Relaxed structures from a DFT study of F on O's site in a stack of amorphous HfO2 between TiN(001) electrodes with 5.2 more O per nm²

They can include metastable forms and reference structures, such as a clean host or a free molecule. Learned potentials proposed many of the starting structures, and made any amorphous part.

A periodic cell (FHf53N65O117Ti65), relaxed in r2SCAN:
301
Lattice="10.79 0 0 0 10.79 0 0.7237 -0.3621 28.615" pbc="T T T"
Ti 10.075 3.127 0.049
N 2.091 10.21 0.026
Ti 4.331 10.67 0.022
N 3.883 1.906 0.135
N 9.668 5.209 0.085
N 2.994 6.066 0.108
N 7.195 6.878 0.126
Ti 2.485 8.157 0.065
N 8.845 9.366 0.119
N 6.332 0.254 0.206
N 10.456 1.086 0.227
N 7.976 2.723 0.225
N 1.35 3.54 0.196
N 5.532 4.403 0.183
N 0.507 7.708 0.165
N 4.747 8.573 0.172
Ti 6.381 0.27 2.24
N 8.41 0.653 2.217
Ti 10.441 1.031 2.241
N 1.768 1.483 2.188
Ti 3.892 1.912 2.232
N 5.928 2.314 2.217
Ti 7.963 2.718 2.232
N 10.065 3.146 2.2
N 3.439 3.977 2.175
Ti 5.525 4.374 2.226
N 7.594 4.807 2.196
Ti 9.655 5.239 2.246
N 0.938 5.635 2.191
Ti 3.007 6.049 2.222
N 5.101 6.476 2.187
Ti 7.201 6.883 2.234
N 9.24 7.297 2.192
Ti 0.478 7.744 2.217
N 2.591 8.142 2.166
Ti 4.706 8.558 2.208
N 6.772 8.964 2.193
Ti 8.857 9.378 2.219
N 0.098 9.792 2.242
Ti 2.116 10.215 2.213
N 4.254 10.621 2.188
Ti 1.369 3.538 2.252
Ti 1.767 1.486 4.32
N 3.849 1.903 4.335
Ti 10.067 3.143 4.32
N 1.357 3.563 4.348
Ti 3.435 3.972 4.307
N 5.51 4.386 4.333
Ti 7.593 4.798 4.338
N 9.657 5.224 4.332
Ti 0.93 5.634 4.319
N 3.016 6.051 4.313
Ti 5.097 6.471 4.339
N 7.173 6.884 4.316
N 0.522 7.717 4.333
Ti 2.606 8.135 4.312
N 4.677 8.547 4.311
Ti 6.75 8.967 4.335
N 8.824 9.379 4.339
N 2.181 10.208 4.313
Ti 4.259 10.62 4.335
N 6.339 0.244 4.352
Ti 8.409 0.664 4.37
N 10.482 1.074 4.354
Ti 5.928 2.309 4.359
N 7.995 2.728 4.353
Ti 9.242 7.301 4.357
Ti 10.89 9.8 4.38
Ti 1.366 3.549 6.438
Ti 5.514 4.344 6.434
Ti 9.671 5.197 6.437
Ti 2.994 6.013 6.404
N 5.095 6.454 6.439
Ti 7.188 6.891 6.408
Ti 0.525 7.723 6.44
Ti 4.679 8.553 6.405
Ti 2.183 10.233 6.423
Ti 6.341 0.255 6.461
N 8.411 0.663 6.508
Ti 10.486 1.102 6.461
N 1.772 1.499 6.486
Ti 3.843 1.923 6.45
N 5.923 2.306 6.497
Ti 7.996 2.715 6.47
N 10.076 3.15 6.471
N 3.434 3.969 6.469
N 7.587 4.801 6.478
N 0.936 5.635 6.469
N 9.245 7.309 6.493
N 2.599 8.129 6.46
N 6.742 8.962 6.491
Ti 8.802 9.4 6.456
N 10.899 9.801 6.503
N 4.262 10.623 6.502
N 2.996 6.018 8.447
N 10.525 1.098 8.531
N 3.829 1.906 8.5
N 7.979 2.738 8.521
N 5.548 4.344 8.531
N 9.638 5.232 8.484
Ti 5.113 6.437 8.512
N 7.177 6.881 8.457
N 0.543 7.748 8.547
N 4.651 8.532 8.502
N 2.204 10.22 8.484
N 6.325 0.231 8.568
N 1.378 3.563 8.558
Ti 9.191 7.344 8.65
Ti 2.635 8.112 8.615
N 8.79 9.381 8.554
Ti 10.941 9.844 8.649
Ti 7.626 4.802 8.684
Ti 0.948 5.62 8.723
Ti 4.232 10.631 8.674
Ti 8.411 0.661 8.82
Ti 1.79 1.519 8.826
Ti 5.901 2.284 8.848
Ti 6.673 8.927 8.789
Ti 10.073 3.147 8.891
Ti 3.413 3.983 8.852
O 5.058 6.159 10.349
O 0.677 5.795 10.497
O 2.664 7.983 10.493
O 0.279 9.81 10.522
F 4.185 0.047 10.587
O 8.616 0.839 10.554
O 5.613 2.397 10.638
O 9.969 3.413 10.601
O 3.666 3.893 10.646
O 7.635 4.91 10.582
O 9.332 7.371 10.566
O 6.393 8.547 10.603
O 1.944 1.456 10.716
Hf 5.769 4.438 11.309
Hf 0.655 7.854 11.276
Hf 9.63 5.249 11.586
Hf 4.399 7.625 11.586
Hf 7.954 8.448 11.931
Hf 3.693 2.137 12.012
Hf 0.993 0.209 12.078
O 7.372 10.406 12.398
Hf 8.433 1.367 12.473
O 7.267 2.939 12.549
O 1.609 9.139 12.646
O 5.505 6.119 12.717
O 10.91 6.571 12.706
O 9.752 8.924 12.686
O 8.313 6.504 12.825
O 3.003 6.834 12.855
O 10.442 1.395 12.967
O 2.393 3.471 13.034
O 4.829 3.689 13.031
O 4.534 9.048 12.959
O 2.549 0.861 13.167
O 9.992 4.176 13.177
O 4.966 1.183 13.57
O 6.987 8.311 13.737
Hf 3.377 5.188 13.934
Hf 6.103 10.153 14.016
Hf 0.661 3.304 14.135
Hf 9.77 7.47 14.14
Hf 2.834 8.632 14.243
Hf 6.282 2.81 14.415
Hf 6.659 6.329 14.419
O 7.517 1.107 14.459
O 7.4 4.487 14.707
O 1.604 4.958 14.971
O 0.819 7.823 14.97
Hf 3.326 0.957 15.201
O 4.927 5.244 15.237
O 4.392 9.873 15.243
O 1.887 10.136 15.256
O 3.214 7.014 15.473
O 9.264 8.905 15.505
O 1.714 2.124 15.583
O 8.566 6.49 15.553
O 10.166 3.329 15.817
O 10.103 0.678 15.859
O 4.772 2.409 15.87
O 6.843 9.954 16
O 6.2 7.338 16.186
Hf 11.008 9.581 16.288
O 7.387 2.726 16.434
Hf 8.709 4.538 16.369
Hf 8.209 0.74 16.526
Hf 1.379 6.498 16.54
Hf 4.578 6.405 17.079
Hf 7.903 8.228 17.051
O 3.554 0.442 17.203
Hf 11.165 2.017 17.153
O 10.501 5.527 17.173
Hf 5.091 9.829 17.301
O 0.632 8.053 17.531
Hf 5.685 2.759 17.687
O 4.019 8.254 17.681
O 5.783 4.768 17.85
O 8.994 9.908 17.753
O 0.789 0.081 17.85
O 6.462 0.797 17.906
O 2.743 5.815 17.873
O 9.361 1.69 18.134
O 8.428 4.328 18.338
O 8.197 6.696 18.301
O 6.513 8.868 18.49
O 1.749 2.237 18.625
Hf 2.647 0.423 19.039
Hf 9.97 5.898 19.099
O 4.531 2.049 19.227
O 10.696 3.943 19.436
O 4.932 6.488 19.37
O 4.56 10.246 19.44
Hf 10.086 10.498 19.421
O 6.825 2.851 19.638
Hf 6.882 5.488 19.592
Hf 8.894 2.864 19.857
O 9.683 8.391 19.874
Hf 6.292 0.672 19.98
Hf 2.93 6.116 20.005
O 0.932 6.552 19.993
O 1.316 9.909 19.978
O 2.956 4.117 20.136
O 8.322 0.674 20.333
Hf 5.259 8.368 20.258
O 10.599 1.52 20.481
Hf 1.288 2.967 20.619
O 8.682 5.077 20.627
O 7.149 7.298 20.591
O 3.071 8.025 20.781
O 2.671 1.342 20.861
Hf 4.469 3.047 21.014
Hf 0.786 8.325 21.08
O 5.671 4.662 21.326
O 6.44 9.768 21.261
Hf 8.497 8.477 21.612
O 10.163 9.909 21.582
O 5.538 1.448 21.741
O 8.916 2.891 21.967
O 0.593 4.317 22.036
O 2.993 5.916 22.136
O 9.889 7.145 22.125
O 5.228 7.423 22.157
Hf 9.584 0.973 22.362
O 3.893 9.995 22.417
O 3.026 3.004 22.543
Hf 9.443 4.994 22.656
Hf 2.735 0.818 22.867
O 0.711 1.411 22.996
O 1.411 8.37 23.024
O 8.145 10.32 22.962
Hf 5.827 -0.143 23.148
Hf 3.481 7.862 23.07
Hf 5.877 5.616 23.161
O 7.739 5.995 23.189
Hf 2.017 4.736 23.461
O 4.243 1.168 24.202
O 10.894 5.743 24.186
O 6.426 3.784 24.256
O 6.833 1.141 24.403
O 9.301 3.887 24.413
O 3.945 4.511 24.402
O 9.451 1.183 24.532
O 6.562 9.214 24.453
O 1.871 -0.036 24.57
O 2.416 6.611 24.613
O 4.968 6.803 24.571
O 9.647 8.83 24.598
O 4.011 9.076 24.694
O 1.225 3.357 24.846
Hf 11.221 7.718 24.756
Hf 4.884 2.833 25.109
Hf 8.305 10.172 25.124
Hf 11.408 1.466 25.214
Hf 7.933 2.629 25.251
Hf 5.577 8.271 25.948
Hf 10.502 4.615 25.952
Hf 3.67 5.778 26.07
Hf 2.944 9.927 26.112
O 1.221 8.83 26.361
O 6.241 2.529 26.574
O 10.172 6.667 26.566
O 10.232 -0.207 26.741
O 8.079 0.98 26.741
O 2.26 1.05 26.747
O 8.487 4.215 26.732
O 7.5 8.809 26.727
O 10.636 2.672 26.798
O 4.031 3.778 26.763
O 1.691 5.245 26.756
O 5.684 6.251 26.797
O 3.588 7.799 26.82
O 4.939 10.148 26.792
Ti 11.343 9.555 28.048
Ti 9.123 0.388 28.224
Ti 6.719 1.905 28.245
Ti 10 6.877 28.37
Ti 8.286 4.431 28.52
Ti 2.448 1.147 28.587
Ti 4.173 3.579 28.606
Ti 1.671 5.238 28.595
Ti 5.878 6.113 28.591
Ti 7.525 8.614 28.554
